Relaxed crystal structures

LaTh4N5 (I4/m), relaxed in r2SCAN:
{"group": "I4/m", "cell": {"a": 8.205, "c": 5.193}, "sites": [["La", "2a", 0, 0, 0], ["Th", "8h", 0.201, 0.399, 0], ["N", "2b", 0, 0, 0.5], ["N", "8h", 0.1026, 0.6882, 0]]}

La4ThN5 (I4/m), relaxed in r2SCAN:
{"group": "I4/m", "cell": {"a": 8.353, "c": 5.252}, "sites": [["La", "8h", 0.1994, 0.3984, 0], ["Th", "2a", 0, 0, 0], ["N", "2b", 0, 0, 0.5], ["N", "8h", 0.0945, 0.7164, 0]]}

La4YN5 (I4/m), relaxed in r2SCAN:
{"group": "I4/m", "cell": {"a": 8.263, "c": 5.23}, "sites": [["La", "8h", 0.2029, 0.3975, 0], ["Y", "2a", 0, 0, 0], ["N", "2b", 0, 0, 0.5], ["N", "8h", 0.0968, 0.714, 0]]}

La4ThN5 (I4/m), no spin, relaxed in r2SCAN:
{"group": "I4/m", "cell": {"a": 8.349, "c": 5.257}, "sites": [["La", "8h", 0.1994, 0.3986, 0], ["Th", "2a", 0, 0, 0], ["N", "2b", 0, 0, 0.5], ["N", "8h", 0.0949, 0.7163, 0]]}

Y4ScN5 (I4/m), relaxed in r2SCAN:
{"group": "I4/m", "cell": {"a": 7.62, "c": 4.835}, "sites": [["Y", "8h", 0.2022, 0.3991, 0], ["Sc", "2a", 0, 0, 0], ["N", "2b", 0, 0, 0.5], ["N", "8h", 0.0965, 0.7088, 0]]}

Y4ZrN5 (I4/m), relaxed in LDA:
{"group": "I4/m", "cell": {"a": 7.504, "c": 4.75}, "sites": [["Y", "8h", 0.2007, 0.4, 0], ["Zr", "2a", 0, 0, 0], ["N", "2b", 0, 0, 0.5], ["N", "8h", 0.0955, 0.7128, 0]]}
